Relaxed surfaces of SrLi2In2Ge2 (R-3m)

Miller indices refer to the conventional cell with roughly a = 4.5 Å, c = 26.2 Å. A slab's termination, or an adsorbate's site, needn't be the most stable one. Unless it was free, the lattice is the bulk crystal's, which may come from another functional.

A (10-14) slab (8 Ge, 8 In, 8 Li and 4 Sr atoms), relaxed in r2SCAN:
28
Lattice="4.5181 0 0 0 10.191 0 0 0 28.1541" pbc="T T F"
Li 0 8.471 7.497
In 2.259 0.2 8.075
Ge 0 1.518 9.023
Sr 2.259 3.983 9.121
Ge 0 6.315 9.066
In 2.259 7.611 9.705
Li 0 9.245 10.305
Li 2.259 0.687 10.923
In 0 2.331 11.646
Ge 2.259 3.752 12.377
Sr 0 6.108 12.382
Ge 2.259 8.502 12.406
In 0 9.885 13.128
Li 2.259 1.317 13.72
Li 0 2.865 14.434
In 2.259 4.487 15.026
Ge 0 5.871 15.748
Ge 0 0.43 15.777
Sr 2.259 8.265 15.772
In 2.259 1.851 16.508
Li 0 3.495 17.231
Li 2.259 5.128 17.849
In 0 6.761 18.449
Sr 0 0.199 19.033
Ge 2.259 2.664 19.131
Ge 2.259 8.058 19.088
In 0 3.981 20.079
Li 2.259 5.902 20.657

A (10-17) slab (8 Ge, 8 In, 8 Li and 4 Sr atoms), relaxed in r2SCAN:
28
Lattice="4.5181 0 0 -2.259 12.6488 0 0 0 24.5425" pbc="T T F"
Ge 2.259 0.727 7.601
Li 2.259 3.628 8.03
In 2.259 7.257 8.113
In 0 1.91 8.249
Sr 2.259 11.07 8.248
Li 0 5.668 8.315
Ge 0 8.735 8.771
Ge 0 3.702 10.304
In 2.259 5.244 10.524
Li 0 6.909 10.806
Li 2.259 8.423 10.898
Sr 2.259 1.29 11.028
In 0 10.129 11.168
Ge 2.259 11.67 11.534
Ge 2.259 6.507 13.008
In 0 8.048 13.374
Sr 0 4.238 13.515
Li 2.259 9.754 13.645
Li 0 11.268 13.737
In 0 0.284 14.018
Ge 2.259 1.827 14.238
Ge 0 9.442 15.772
Li 0 12.509 16.228
In 2.259 3.619 16.293
Sr 2.259 7.107 16.295
In 2.259 10.92 16.429
Li 0 1.9 16.512
Ge 0 4.802 16.941

A (01-15) slab (8 Ge, 8 In, 8 Li and 4 Sr atoms), relaxed in r2SCAN:
28
Lattice="4.5181 0 0 2.259 10.9163 0 0 0 26.6603" pbc="T T F"
Li 4.518 6.974 7.473
Ge 2.259 5.103 7.789
In 2.259 10.273 8.116
Sr 2.259 1.921 8.609
In 4.518 4.711 9.223
Li 2.259 7.452 9.18
Ge 4.518 9.201 9.31
Ge 4.518 2.429 10.835
Li 2.259 4.981 10.829
In 4.518 7.157 11.137
Sr 2.259 10.152 11.726
In 2.259 2.334 12.388
Li 4.518 4.681 12.515
Ge 2.259 7.004 12.723
Ge 2.259 0.033 13.937
Li 4.518 2.357 14.145
In 2.259 4.703 14.272
Sr 4.518 7.802 14.935
In 2.259 10.797 15.523
Li 2.259 2.056 15.831
Ge 4.518 4.608 15.825
Ge 2.259 8.753 17.35
In 4.518 2.326 17.437
Li 4.518 10.501 17.48
Sr 2.259 5.116 18.052
In 4.518 7.68 18.545
Ge 2.259 1.934 18.871
Li 4.518 0.064 19.187

A (1 0 -1 10) slab (10 Ge, 10 In, 10 Li and 5 Sr atoms), relaxed in r2SCAN:
35
Lattice="4.5181 0 0 0 15.7082 0 0 0 26.3331" pbc="T T F"
Ge 0 14.548 7.886
Li 0 1.857 8.01
In 2.259 0.142 8.301
Li 2.259 5.266 8.733
Sr 2.259 12.368 8.885
In 2.259 8.509 9.502
Ge 0 10.12 9.768
Ge 2.259 2.377 9.891
In 0 3.966 9.949
Li 0 6.877 9.94
Sr 0 0.027 11.076
In 0 11.94 11.887
Li 2.259 10.197 11.963
Ge 2.259 13.523 11.987
Li 0 8.625 12.11
In 2.259 6.91 12.162
Ge 0 5.391 12.299
Sr 2.259 3.249 13.167
Ge 0 1.106 14.034
Li 0 13.581 14.223
In 2.259 15.295 14.171
Ge 2.259 8.683 14.346
In 0 10.265 14.446
Li 2.259 12.008 14.37
Sr 0 6.47 15.258
In 0 2.532 16.384
Ge 2.259 4.121 16.442
Li 0 15.328 16.393
Ge 0 12.086 16.565
In 2.259 13.696 16.831
Sr 2.259 9.837 17.448
Li 2.259 1.231 17.6
In 2.259 6.356 18.032
Li 0 4.641 18.323
Ge 0 7.658 18.448
